Relaxed surfaces of Mg2RhGa (P63/mmc)

Miller indices refer to the conventional cell with roughly a = 4.3 Å, c = 8.6 Å. A slab's termination, or an adsorbate's site, needn't be the most stable one. Unless it was free, the lattice is the bulk crystal's, which may come from another functional.

A (0001) slab (2 Ga, 4 Mg and 2 Rh atoms), relaxed in RPBE:
8
Lattice="4.4074 0 0 -2.2037 3.8169 0 0 0 21.6475" pbc="T T F"
Mg 0 2.545 7.242
Ga 0 0 8.641
Rh 2.204 1.272 8.663
Mg 0 2.545 10.135
Mg 2.204 1.272 11.512
Ga 0 0 13.006
Rh 0 2.545 12.985
Mg 2.204 1.272 14.406

A (0001) slab with H added as an adsorbate (6 Ga, 1 H, 12 Mg and 6 Rh atoms), relaxed in RPBE with the first 12 atoms held:
25
Lattice="0 7.6338 0 -6.611 3.8169 0 0 0 21.6475" pbc="T T F"
Mg -4.407 2.545 5.992
Mg 0 2.545 5.992
Mg -2.204 6.361 5.992
Ga 0 0 7.391
Rh -2.204 1.272 7.413
Ga -2.204 3.817 7.391
Rh -4.407 5.089 7.413
Rh 0 5.089 7.413
Ga -4.407 7.634 7.391
Mg -4.407 2.545 8.885
Mg 0 2.545 8.885
Mg -2.204 6.361 8.885
Mg -4.407 5.089 10.246
Mg -6.604 8.906 10.245
Mg -2.211 8.906 10.245
Ga -2.184 3.824 11.678
Rh -6.608 6.36 11.74
Rh -2.206 6.36 11.74
Ga -4.407 7.612 11.705
Ga -0.02 7.641 11.678
Rh -4.407 10.177 11.881
Mg -2.169 1.258 13.126
Mg -4.407 5.105 13.127
Mg -0.035 5.075 13.126
H -4.407 2.621 13.559

A (0001) slab with CH3 added as an adsorbate (1 C, 6 Ga, 3 H, 12 Mg and 6 Rh atoms), relaxed in RPBE with the first 12 atoms held:
28
Lattice="0 7.6338 0 -6.611 3.8169 0 0 0 21.6475" pbc="T T F"
Mg -4.407 2.545 5.992
Mg 0 2.545 5.992
Mg -2.204 6.361 5.992
Ga 0 0 7.391
Rh -2.204 1.272 7.413
Ga -2.204 3.817 7.391
Rh -4.407 5.089 7.413
Rh 0 5.089 7.413
Ga -4.407 7.634 7.391
Mg -4.407 2.545 8.885
Mg 0 2.545 8.885
Mg -2.204 6.361 8.885
Mg -4.406 5.092 10.228
Mg -6.61 8.904 10.228
Mg -2.206 8.906 10.343
Ga -0.022 0.013 11.732
Rh -4.433 2.56 11.676
Ga -2.203 3.791 11.735
Rh -2.203 6.331 11.679
Rh -6.584 6.377 11.679
Ga -4.384 7.647 11.742
Mg -4.407 5.088 13.125
Mg 0 5.09 13.127
Mg -2.202 1.274 13.476
C -2.216 8.912 15.618
H -1.319 0.787 16.032
H -2.245 2.304 16.019
H -3.096 8.377 16.013

A (0001) slab with CH3 added as an adsorbate (1 C, 6 Ga, 3 H, 12 Mg and 6 Rh atoms), relaxed in RPBE with the first 12 atoms held:
28
Lattice="0 7.6338 0 -6.611 3.8169 0 0 0 21.6475" pbc="T T F"
Mg -4.407 2.545 5.992
Mg 0 2.545 5.992
Mg -2.204 6.361 5.992
Ga 0 0 7.391
Rh -2.204 1.272 7.413
Ga -2.204 3.817 7.391
Rh -4.407 5.089 7.413
Rh 0 5.089 7.413
Ga -4.407 7.634 7.391
Mg -4.407 2.545 8.885
Mg 0 2.545 8.885
Mg -2.204 6.361 8.885
Mg -2.232 1.289 10.23
Mg -4.388 5.092 10.229
Mg -6.604 8.888 10.229
Ga -6.606 3.814 11.549
Ga -2.203 3.804 11.674
Rh -6.601 6.364 11.728
Rh -2.2 6.352 11.728
Ga -4.396 7.639 11.674
Rh -4.415 2.549 11.923
Mg -2.052 1.185 13.105
Mg -0.073 5.075 13.11
Mg -4.432 5.159 13.11
C -4.618 2.666 14.225
H -5.516 3.185 14.623
H -3.761 3.171 14.717
H -4.627 9.306 14.717
